Relaxed structures from a DFT study of Mg on Ir's site at the 1/2⟨110⟩ edge dislocation in Ir (Fm-3m)

They can include metastable forms and reference structures, such as a clean host or a free molecule. Learned potentials proposed many of the starting structures, and made any amorphous part.

The defect in the dipole's cell (Ir743Mg), relaxed in PBEsol with the first 506 atoms held:
744
Lattice="42.242 0 0 0.0701 26.5451 2.3458 0 0 9.383" pbc="T T T"
Ir 19.674 1.133 0.743
Ir 2.668 1.22 0.73
Ir 16.853 1.278 0.72
Ir 5.489 1.352 0.706
Ir 8.315 1.439 0.677
Ir 11.181 1.449 0.669
Ir 14.026 1.4 0.69
Ir 28.224 7.383 0.734
Ir 30.926 7.353 0.733
Ir 33.63 7.372 0.733
Ir 36.332 7.435 0.734
Ir 25.526 7.457 0.736
Ir 39.026 7.532 0.736
Ir 22.84 7.565 0.741
Ir 41.702 7.654 0.747
Ir 39.303 0.955 0.769
Ir 42.103 1.085 0.75
Ir 20.177 7.7 0.76
Ir 2.107 7.796 0.775
Ir 17.555 7.863 0.803
Ir 4.707 7.96 0.83
Ir 7.276 8.044 0.896
Ir 9.841 8.022 0.949
Ir 12.414 8.031 0.931
Ir 14.977 8.009 0.867
Ir 6.8 3.602 1.431
Ir 9.733 3.622 1.377
Ir 12.665 3.618 1.392
Ir 37.836 3.08 1.538
Ir 21.181 3.238 1.515
Ir 40.616 3.198 1.523
Ir 1.162 3.329 1.503
Ir 18.383 3.382 1.49
Ir 3.962 3.468 1.474
Ir 15.565 3.534 1.456
Ir 26.924 9.634 1.507
Ir 29.598 9.582 1.502
Ir 32.273 9.576 1.502
Ir 34.949 9.616 1.505
Ir 24.257 9.728 1.515
Ir 37.622 9.698 1.511
Ir 40.283 9.813 1.522
Ir 0.686 9.95 1.541
Ir 21.604 9.854 1.529
Ir 40.096 16.521 1.542
Ir 18.97 10.005 1.554
Ir 3.313 10.1 1.57
Ir 5.931 10.223 1.606
Ir 13.737 10.248 1.623
Ir 16.351 10.158 1.589
Ir 8.541 10.271 1.633
Ir 11.137 10.272 1.638
Ir 0.492 16.664 1.564
Ir 19.172 16.71 1.567
Ir 3.149 16.787 1.577
Ir 16.514 16.827 1.579
Ir 5.818 16.881 1.584
Ir 8.494 16.936 1.588
Ir 11.169 16.945 1.59
Ir 13.844 16.908 1.586
Ir 8.284 5.759 2.011
Ir 11.192 5.761 1.983
Ir 14.15 5.728 2.069
Ir 17.116 5.632 2.23
Ir 5.264 5.703 2.182
Ir 30.916 5.138 2.314
Ir 25.435 5.249 2.306
Ir 28.178 5.171 2.312
Ir 33.652 5.159 2.313
Ir 36.393 5.227 2.308
Ir 39.138 5.327 2.3
Ir 22.684 5.359 2.296
Ir 41.892 5.447 2.288
Ir 19.923 5.49 2.277
Ir 2.424 5.579 2.26
Ir 36.253 11.873 2.282
Ir 38.904 11.98 2.296
Ir 41.544 12.115 2.315
Ir 20.355 12.164 2.323
Ir 1.937 12.261 2.339
Ir 41.312 18.822 2.337
Ir 40.864 25.39 2.347
Ir 1.424 25.523 2.329
Ir 4.221 25.648 2.309
Ir 18.241 25.573 2.321
Ir 7.017 25.749 2.291
Ir 15.44 25.696 2.301
Ir 9.823 25.798 2.282
Ir 12.638 25.779 2.285
Ir 17.726 12.317 2.352
Ir 4.569 12.395 2.368
Ir 15.094 12.433 2.383
Ir 7.204 12.476 2.398
Ir 9.835 12.503 2.415
Ir 12.462 12.49 2.409
Ir 1.739 18.95 2.353
Ir 17.926 18.993 2.353
Ir 4.428 19.056 2.357
Ir 7.128 19.131 2.358
Ir 15.235 19.091 2.356
Ir 9.832 19.166 2.358
Ir 12.534 19.152 2.358
Ir 6.901 1.404 3.036
Ir 12.611 1.437 3.022
Ir 9.741 1.451 3.015
Ir 37.904 0.892 3.124
Ir 40.702 1.019 3.105
Ir 1.263 1.153 3.086
Ir 18.266 1.205 3.077
Ir 4.078 1.289 3.065
Ir 15.44 1.345 3.052
Ir 26.874 7.415 3.08
Ir 29.575 7.362 3.079
Ir 32.278 7.357 3.079
Ir 34.981 7.399 3.079
Ir 24.181 7.507 3.083
Ir 37.68 7.48 3.08
Ir 21.505 7.63 3.094
Ir 40.367 7.59 3.086
Ir 0.788 7.722 3.104
Ir 18.86 7.777 3.123
Ir 3.413 7.877 3.145
Ir 40.161 14.284 3.102
Ir 0.554 14.429 3.126
Ir 19.109 14.479 3.132
Ir 3.196 14.561 3.144
Ir 16.465 14.604 3.149
Ir 0.226 21.094 3.146
Ir 2.979 21.211 3.135
Ir 5.723 21.307 3.128
Ir 13.938 21.339 3.125
Ir 16.682 21.254 3.132
Ir 8.463 21.368 3.123
Ir 11.2 21.38 3.123
Ir 16.264 7.949 3.179
Ir 5.994 8.019 3.209
Ir 13.695 8.034 3.247
Ir 5.849 14.661 3.157
Ir 8.505 14.715 3.168
Ir 11.159 14.723 3.171
Ir 13.813 14.687 3.163
Ir 8.557 8.041 3.273
Ir 11.129 8.018 3.297
Ir 8.262 3.624 3.741
Ir 11.193 3.619 3.722
Ir 19.783 3.308 3.849
Ir 2.56 3.398 3.836
Ir 5.374 3.54 3.803
Ir 16.979 3.456 3.82
Ir 14.134 3.597 3.773
Ir 28.261 9.602 3.85
Ir 30.936 9.573 3.847
Ir 33.611 9.59 3.849
Ir 36.449 3.028 3.89
Ir 39.225 3.137 3.877
Ir 22.576 3.172 3.871
Ir 42.009 3.262 3.859
Ir 25.59 9.676 3.856
Ir 36.286 9.652 3.853
Ir 22.928 9.787 3.867
Ir 38.954 9.752 3.861
Ir 20.285 9.927 3.886
Ir 41.608 9.879 3.876
Ir 2.001 10.024 3.9
Ir 17.659 10.085 3.916
Ir 4.623 10.17 3.934
Ir 41.413 16.594 3.9
Ir 1.818 16.728 3.917
Ir 4.482 16.838 3.927
Ir 17.845 16.773 3.92
Ir 7.156 16.914 3.933
Ir 9.832 16.946 3.935
Ir 12.507 16.933 3.934
Ir 15.18 16.873 3.929
Ir 40.962 23.214 3.93
Ir 1.507 23.342 3.911
Ir 18.154 23.39 3.906
Ir 4.286 23.459 3.897
Ir 7.058 23.548 3.886
Ir 15.374 23.501 3.892
Ir 9.83 23.593 3.882
Ir 12.601 23.575 3.884
Ir 15.043 10.213 3.953
Ir 7.238 10.257 3.968
Ir 9.84 10.274 3.984
Ir 12.435 10.265 3.979
Ir 9.744 5.763 4.33
Ir 6.777 5.737 4.43
Ir 12.648 5.752 4.35
Ir 15.676 5.691 4.517
Ir 24.061 5.301 4.647
Ir 37.765 5.274 4.65
Ir 21.305 5.423 4.634
Ir 40.514 5.385 4.641
Ir 1.031 5.513 4.623
Ir 3.833 5.646 4.58
Ir 18.526 5.561 4.604
Ir 37.58 11.921 4.634
Ir 5.619 25.703 4.646
Ir 14.04 25.745 4.637
Ir 8.418 25.781 4.63
Ir 11.232 25.798 4.628
Ir 29.547 5.148 4.66
Ir 32.284 5.142 4.66
Ir 26.807 5.205 4.655
Ir 35.022 5.188 4.657
Ir 40.225 12.045 4.651
Ir 21.671 12.089 4.657
Ir 0.62 12.187 4.672
Ir 19.04 12.241 4.683
Ir 3.253 12.332 4.699
Ir 5.886 12.443 4.729
Ir 16.41 12.382 4.713
Ir 13.778 12.468 4.744
Ir 0.401 18.888 4.692
Ir 3.081 19.006 4.701
Ir 16.582 19.046 4.701
Ir 5.777 19.098 4.703
Ir 13.885 19.127 4.703
Ir 8.48 19.154 4.704
Ir 11.183 19.165 4.704
Ir 39.46 25.323 4.703
Ir 19.644 25.504 4.677
Ir 42.266 25.457 4.684
Ir 2.823 25.587 4.665
Ir 16.84 25.638 4.656
Ir 8.52 12.495 4.755
Ir 11.148 12.501 4.761
Ir 19.675 1.132 5.434
Ir 42.103 1.085 5.442
Ir 2.668 1.22 5.422
Ir 16.853 1.279 5.411
Ir 5.489 1.353 5.398
Ir 8.315 1.439 5.369
Ir 11.181 1.449 5.36
Ir 14.027 1.4 5.381
Ir 28.224 7.383 5.425
Ir 30.926 7.353 5.424
Ir 33.63 7.372 5.425
Ir 36.332 7.435 5.425
Ir 25.526 7.457 5.427
Ir 39.026 7.532 5.428
Ir 22.84 7.565 5.433
Ir 41.702 7.653 5.439
Ir 38.845 14.211 5.434
Ir 39.303 0.955 5.46
Ir 20.177 7.7 5.451
Ir 2.107 7.796 5.467
Ir 17.555 7.863 5.494
Ir 4.706 7.96 5.521
Ir 20.427 14.406 5.467
Ir 41.478 14.357 5.46
Ir 1.874 14.498 5.481
Ir 17.789 14.546 5.487
Ir 4.521 14.617 5.497
Ir 7.177 14.694 5.509
Ir 9.832 14.725 5.517
Ir 12.485 14.711 5.514
Ir 15.139 14.652 5.502
Ir 41.089 21.03 5.501
Ir 1.604 21.155 5.486
Ir 18.057 21.2 5.483
Ir 4.352 21.263 5.477
Ir 7.094 21.343 5.471
Ir 15.309 21.3 5.474
Ir 9.832 21.38 5.468
Ir 12.568 21.366 5.469
Ir 7.276 8.044 5.588
Ir 9.841 8.022 5.641
Ir 12.414 8.031 5.622
Ir 14.977 8.009 5.559
Ir 15.564 3.534 6.148
Ir 6.8 3.602 6.122
Ir 9.733 3.622 6.068
Ir 12.665 3.618 6.084
Ir 37.836 3.08 6.229
Ir 21.181 3.238 6.207
Ir 40.616 3.198 6.214
Ir 1.162 3.329 6.194
Ir 18.384 3.381 6.181
Ir 3.962 3.468 6.166
Ir 26.924 9.634 6.198
Ir 29.598 9.582 6.194
Ir 32.273 9.576 6.193
Ir 34.949 9.616 6.197
Ir 24.257 9.728 6.206
Ir 37.622 9.698 6.203
Ir 40.283 9.813 6.213
Ir 0.686 9.95 6.232
Ir 21.604 9.854 6.221
Ir 18.97 10.005 6.245
Ir 40.096 16.521 6.234
Ir 2.897 23.403 6.249
Ir 16.763 23.449 6.244
Ir 5.673 23.508 6.236
Ir 13.988 23.544 6.232
Ir 8.444 23.577 6.229
Ir 11.215 23.592 6.228
Ir 3.313 10.1 6.262
Ir 5.931 10.223 6.298
Ir 13.737 10.248 6.314
Ir 16.351 10.158 6.28
Ir 8.541 10.271 6.324
Ir 11.137 10.272 6.33
Ir 0.492 16.664 6.256
Ir 19.172 16.71 6.259
Ir 3.149 16.787 6.269
Ir 16.514 16.827 6.271
Ir 5.818 16.881 6.276
Ir 8.494 16.936 6.28
Ir 11.169 16.945 6.281
Ir 13.844 16.908 6.277
Ir 0.115 23.28 6.266
Ir 8.284 5.759 6.702
Ir 11.192 5.761 6.675
Ir 14.15 5.728 6.76
Ir 17.116 5.632 6.922
Ir 5.264 5.703 6.873
Ir 30.916 5.138 7.006
Ir 25.435 5.249 6.998
Ir 28.178 5.17 7.004
Ir 33.652 5.159 7.005
Ir 36.393 5.227 7
Ir 39.138 5.327 6.992
Ir 22.684 5.359 6.987
Ir 41.892 5.447 6.98
Ir 19.923 5.49 6.968
Ir 2.424 5.579 6.952
Ir 36.253 11.873 6.973
Ir 38.904 11.98 6.988
Ir 41.544 12.115 7.006
Ir 20.355 12.164 7.015
Ir 1.936 12.261 7.031
Ir 17.726 12.317 7.043
Ir 41.312 18.822 7.029
Ir 1.739 18.95 7.044
Ir 17.926 18.993 7.044
Ir 4.428 19.056 7.048
Ir 7.128 19.131 7.049
Ir 15.235 19.091 7.048
Ir 9.832 19.166 7.05
Ir 12.534 19.152 7.049
Ir 40.864 25.39 7.039
Ir 1.424 25.523 7.02
Ir 4.221 25.648 7.001
Ir 18.241 25.573 7.013
Ir 7.017 25.749 6.983
Ir 15.441 25.696 6.992
Ir 9.823 25.798 6.973
Ir 12.638 25.779 6.977
Ir 4.569 12.395 7.059
Ir 15.094 12.433 7.075
Ir 7.204 12.476 7.089
Ir 9.835 12.503 7.106
Ir 12.462 12.49 7.101
Ir 15.44 1.345 7.743
Ir 6.901 1.405 7.728
Ir 12.611 1.437 7.714
Ir 9.741 1.451 7.706
Ir 37.904 0.892 7.816
Ir 40.702 1.019 7.797
Ir 1.264 1.153 7.778
Ir 18.266 1.205 7.769
Ir 4.078 1.289 7.756
Ir 26.874 7.415 7.772
Ir 29.575 7.362 7.77
Ir 32.278 7.357 7.77
Ir 34.981 7.399 7.771
Ir 24.181 7.507 7.775
Ir 37.68 7.48 7.772
Ir 21.505 7.63 7.786
Ir 40.367 7.59 7.777
Ir 0.788 7.722 7.796
Ir 18.86 7.777 7.815
Ir 3.413 7.877 7.837
Ir 40.161 14.284 7.794
Ir 0.554 14.429 7.817
Ir 19.109 14.479 7.824
Ir 3.196 14.561 7.835
Ir 16.465 14.604 7.841
Ir 5.849 14.661 7.849
Ir 0.226 21.094 7.838
Ir 2.979 21.211 7.827
Ir 5.723 21.307 7.819
Ir 13.938 21.339 7.817
Ir 16.682 21.254 7.824
Ir 8.463 21.368 7.815
Ir 11.2 21.38 7.814
Ir 16.264 7.949 7.87
Ir 5.994 8.019 7.9
Ir 13.695 8.034 7.938
Ir 8.505 14.715 7.86
Ir 11.159 14.723 7.863
Ir 13.813 14.687 7.855
Ir 8.558 8.041 7.964
Ir 11.129 8.018 7.988
Ir 8.262 3.625 8.433
Ir 11.194 3.619 8.413
Ir 19.783 3.308 8.541
Ir 2.56 3.398 8.527
Ir 5.374 3.54 8.494
Ir 16.979 3.456 8.511
Ir 14.134 3.597 8.465
Ir 28.261 9.602 8.542
Ir 30.935 9.573 8.539
Ir 33.611 9.59 8.54
Ir 25.59 9.676 8.547
Ir 36.286 9.652 8.545
Ir 36.449 3.028 8.582
Ir 39.225 3.137 8.568
Ir 22.576 3.172 8.562
Ir 42.009 3.262 8.551
Ir 22.928 9.787 8.558
Ir 38.954 9.752 8.553
Ir 20.285 9.927 8.577
Ir 41.608 9.879 8.567
Ir 2.001 10.024 8.591
Ir 17.659 10.085 8.608
Ir 4.623 10.17 8.625
Ir 15.043 10.213 8.644
Ir 41.413 16.594 8.592
Ir 1.818 16.728 8.609
Ir 4.482 16.838 8.619
Ir 17.845 16.773 8.612
Ir 7.156 16.914 8.624
Ir 9.832 16.946 8.627
Ir 12.507 16.933 8.625
Ir 15.18 16.873 8.62
Ir 40.962 23.214 8.622
Ir 1.507 23.342 8.603
Ir 18.154 23.39 8.598
Ir 4.286 23.459 8.588
Ir 7.058 23.548 8.577
Ir 15.374 23.501 8.583
Ir 9.83 23.593 8.574
Ir 12.601 23.575 8.575
Ir 7.238 10.257 8.659
Ir 9.84 10.274 8.675
Ir 12.435 10.265 8.671
Ir 9.744 5.764 9.022
Ir 12.648 5.752 9.041
Ir 6.776 5.737 9.122
Ir 15.676 5.691 9.209
Ir 26.807 5.205 9.347
Ir 35.022 5.188 9.348
Ir 24.061 5.301 9.339
Ir 37.765 5.274 9.342
Ir 21.305 5.423 9.326
Ir 40.515 5.385 9.332
Ir 1.031 5.513 9.315
Ir 3.833 5.646 9.271
Ir 18.526 5.561 9.295
Ir 37.58 11.921 9.326
Ir 40.225 12.045 9.342
Ir 21.671 12.089 9.349
Ir 16.84 25.638 9.348
Ir 5.619 25.703 9.337
Ir 14.04 25.745 9.329
Ir 8.418 25.781 9.322
Ir 11.232 25.798 9.319
Ir 29.547 5.148 9.351
Ir 32.284 5.142 9.352
Ir 0.62 12.187 9.363
Ir 19.04 12.241 9.374
Ir 3.253 12.332 9.39
Ir 5.886 12.443 9.421
Ir 16.41 12.382 9.404
Ir 8.52 12.495 9.446
Ir 13.777 12.468 9.436
Ir 0.401 18.888 9.384
Ir 3.081 19.006 9.393
Ir 16.582 19.046 9.392
Ir 5.777 19.098 9.395
Ir 13.885 19.127 9.395
Ir 8.48 19.154 9.395
Ir 11.183 19.165 9.395
Ir 39.46 25.323 9.395
Ir 19.644 25.504 9.369
Ir 42.266 25.457 9.375
Ir 2.823 25.587 9.356
Ir 11.148 12.501 9.452
Ir 38.845 14.211 10.126
Ir 20.427 14.406 10.159
Ir 41.478 14.357 10.152
Ir 1.874 14.498 10.172
Ir 17.789 14.546 10.179
Ir 4.521 14.617 10.188
Ir 7.177 14.694 10.201
Ir 9.832 14.725 10.209
Ir 12.485 14.711 10.206
Ir 15.139 14.652 10.194
Ir 41.089 21.03 10.192
Ir 1.604 21.155 10.178
Ir 18.057 21.2 10.175
Ir 4.352 21.263 10.168
Ir 7.094 21.343 10.162
Ir 15.309 21.3 10.166
Ir 9.832 21.38 10.16
Ir 12.568 21.366 10.161
Ir 2.897 23.403 10.941
Ir 16.763 23.449 10.936
Ir 5.673 23.508 10.928
Ir 13.988 23.544 10.924
Ir 8.444 23.577 10.92
Ir 11.215 23.592 10.92
Ir 0.115 23.28 10.957
Ir 30.89 0.709 0.801
Ir 33.698 0.738 0.796
Ir 28.089 0.753 0.792
Ir 36.509 0.839 0.788
Ir 25.293 0.855 0.774
Ir 22.479 0.997 0.761
Ir 26.748 3 1.544
Ir 35.059 2.982 1.547
Ir 23.971 3.107 1.531
Ir 32.253 16.238 1.459
Ir 27.054 16.282 1.486
Ir 29.661 16.261 1.461
Ir 34.857 16.271 1.477
Ir 24.44 16.417 1.522
Ir 37.473 16.373 1.511
Ir 29.52 2.931 1.551
Ir 32.29 2.927 1.552
Ir 21.816 16.569 1.551
Ir 28.387 18.442 2.229
Ir 30.97 18.506 2.15
Ir 33.529 18.47 2.18
Ir 36.094 18.52 2.245
Ir 28.288 11.82 2.274
Ir 30.943 11.791 2.267
Ir 33.597 11.809 2.272
Ir 25.635 11.898 2.288
Ir 22.99 12.019 2.302
Ir 25.838 18.554 2.261
Ir 23.242 18.723 2.318
Ir 38.681 18.672 2.302
Ir 20.598 18.866 2.342
Ir 21.042 25.439 2.339
Ir 29.523 25.046 2.403
Ir 32.41 25.071 2.412
Ir 35.24 25.139 2.395
Ir 26.666 25.162 2.378
Ir 23.85 25.299 2.359
Ir 38.056 25.258 2.369
Ir 29.637 14.018 3.028
Ir 32.264 14.013 3.027
Ir 34.896 14.052 3.046
Ir 29.486 0.713 3.147
Ir 26.687 0.802 3.132
Ir 35.109 0.787 3.139
Ir 23.885 0.927 3.114
Ir 21.078 1.065 3.098
Ir 27.004 14.068 3.055
Ir 37.529 14.145 3.075
Ir 24.372 14.183 3.085
Ir 21.743 14.331 3.111
Ir 19.428 21.14 3.142
Ir 32.305 0.724 3.151
Ir 36.891 20.835 3.232
Ir 24.957 20.867 3.182
Ir 22.174 21.01 3.156
Ir 39.706 20.964 3.169
Ir 33.893 20.767 3.403
Ir 30.981 20.738 3.48
Ir 28.041 20.752 3.461
Ir 28.361 16.243 3.825
Ir 30.955 16.241 3.805
Ir 33.555 16.246 3.811
Ir 36.165 16.312 3.84
Ir 30.902 2.922 3.896
Ir 28.136 2.961 3.893
Ir 33.675 2.951 3.897
Ir 25.361 3.051 3.883
Ir 25.746 16.34 3.851
Ir 38.783 16.447 3.873
Ir 23.129 16.494 3.885
Ir 20.497 16.643 3.906
Ir 23.729 23.122 3.941
Ir 20.935 23.263 3.922
Ir 26.555 22.944 3.956
Ir 29.51 22.873 4.033
Ir 32.421 22.893 4.032
Ir 35.349 22.94 3.993
Ir 38.171 23.078 3.956
Ir 29.679 18.517 4.506
Ir 32.249 18.473 4.505
Ir 29.615 11.8 4.615
Ir 32.27 11.794 4.614
Ir 34.926 11.835 4.623
Ir 26.961 11.853 4.627
Ir 24.31 11.954 4.64
Ir 27.122 18.481 4.578
Ir 34.81 18.477 4.556
Ir 24.552 18.646 4.641
Ir 37.383 18.588 4.621
Ir 21.927 18.798 4.678
Ir 39.991 18.75 4.669
Ir 19.266 18.933 4.695
Ir 28.1 25.088 4.725
Ir 25.272 25.218 4.713
Ir 36.647 25.191 4.725
Ir 22.446 25.369 4.693
Ir 30.966 25.06 4.758
Ir 33.822 25.092 4.753
Ir 28.322 14.04 5.384
Ir 30.951 14.012 5.369
Ir 33.579 14.026 5.38
Ir 25.687 14.118 5.416
Ir 36.213 14.09 5.406
Ir 23.058 14.258 5.444
Ir 30.89 0.708 5.492
Ir 28.086 0.755 5.485
Ir 33.709 0.75 5.495
Ir 36.508 0.838 5.478
Ir 25.286 0.862 5.468
Ir 22.481 0.996 5.452
Ir 26.308 20.794 5.548
Ir 23.556 20.943 5.521
Ir 38.299 20.899 5.537
Ir 20.803 21.077 5.493
Ir 35.408 20.795 5.661
Ir 29.551 20.769 5.83
Ir 32.482 20.751 5.776
Ir 29.52 2.933 6.243
Ir 32.286 2.926 6.242
Ir 26.75 3.001 6.235
Ir 35.062 2.986 6.24
Ir 23.969 3.11 6.223
Ir 29.664 16.241 6.157
Ir 32.254 16.24 6.152
Ir 27.055 16.289 6.182
Ir 34.859 16.269 6.169
Ir 24.441 16.418 6.215
Ir 37.474 16.373 6.202
Ir 21.816 16.571 6.243
Ir 27.945 22.872 6.323
Ir 36.762 23.008 6.318
Ir 25.129 23.056 6.307
Ir 39.569 23.146 6.287
Ir 22.33 23.195 6.277
Ir 19.54 23.328 6.259
Ir 31.018 22.884 6.416
Ir 33.906 22.914 6.367
Ir 30.966 18.503 6.845
Ir 28.408 18.462 6.883
Ir 33.533 18.46 6.877
Ir 36.095 18.518 6.936
Ir 28.288 11.82 6.966
Ir 30.943 11.792 6.959
Ir 33.597 11.81 6.963
Ir 25.635 11.899 6.978
Ir 22.99 12.02 6.994
Ir 25.845 18.557 6.965
Ir 23.244 18.722 7.009
Ir 38.68 18.673 6.994
Ir 20.6 18.868 7.034
Ir 23.851 25.299 7.048
Ir 21.042 25.438 7.031
Ir 29.515 25.054 7.074
Ir 32.405 25.075 7.11
Ir 35.237 25.139 7.083
Ir 26.687 25.152 7.066
Ir 38.055 25.256 7.059
Ir 29.636 14.014 7.722
Ir 32.263 14.019 7.72
Ir 27.004 14.071 7.746
Ir 34.895 14.052 7.738
Ir 29.488 0.718 7.836
Ir 32.294 0.716 7.836
Ir 26.688 0.803 7.82
Ir 35.111 0.789 7.832
Ir 23.883 0.928 7.805
Ir 21.077 1.065 7.789
Ir 37.529 14.145 7.767
Ir 24.373 14.186 7.777
Ir 21.743 14.333 7.802
Ir 22.176 21.009 7.844
Ir 19.424 21.139 7.832
Ir 36.889 20.835 7.917
Ir 24.985 20.881 7.884
Ir 39.705 20.964 7.861
Ir 27.835 20.748 7.974
Ir 31.042 20.752 8.145
Ir 33.893 20.77 8.083
Ir 30.961 16.223 8.498
Ir 25.749 16.349 8.545
Ir 28.358 16.25 8.51
Ir 33.556 16.251 8.504
Ir 36.166 16.313 8.532
Ir 30.904 2.921 8.589
Ir 33.674 2.948 8.587
Ir 28.135 2.96 8.586
Ir 25.36 3.052 8.575
Ir 38.783 16.446 8.565
Ir 23.13 16.494 8.576
Ir 20.497 16.643 8.598
Ir 23.725 23.122 8.635
Ir 38.169 23.078 8.647
Ir 20.933 23.262 8.613
Ir 29.423 22.854 8.673
Ir 35.348 22.943 8.684
Ir 26.579 22.971 8.678
Ir 32.435 22.897 8.765
Ir 29.689 18.479 9.181
Ir 32.241 18.489 9.199
Ir 29.615 11.801 9.307
Ir 32.271 11.794 9.305
Ir 34.926 11.835 9.314
Ir 26.96 11.854 9.317
Ir 24.31 11.953 9.331
Ir 27.142 18.501 9.286
Ir 34.811 18.476 9.25
Ir 24.554 18.648 9.332
Ir 37.382 18.589 9.312
Ir 21.929 18.798 9.37
Ir 39.991 18.75 9.36
Ir 19.267 18.933 9.386
Ir 30.933 25.036 9.441
Ir 28.11 25.087 9.433
Ir 33.829 25.097 9.444
Ir 25.264 25.225 9.403
Ir 36.646 25.192 9.416
Ir 22.447 25.369 9.386
Ir 28.322 14.04 10.078
Ir 30.95 14.009 10.065
Ir 33.579 14.026 10.071
Ir 25.687 14.116 10.107
Ir 36.213 14.091 10.098
Ir 23.058 14.257 10.136
Ir 23.545 20.941 10.205
Ir 38.296 20.899 10.229
Ir 20.802 21.077 10.183
Ir 26.348 20.798 10.268
Ir 35.439 20.792 10.339
Mg 29.422 20.736 10.455
Ir 32.483 20.756 10.472
Ir 27.967 22.903 11.046
Ir 25.13 23.044 10.99
Ir 36.762 23.012 11.012
Ir 39.568 23.146 10.978
Ir 22.33 23.196 10.969
Ir 19.542 23.328 10.95
Ir 30.98 22.883 11.08
Ir 33.923 22.903 11.061
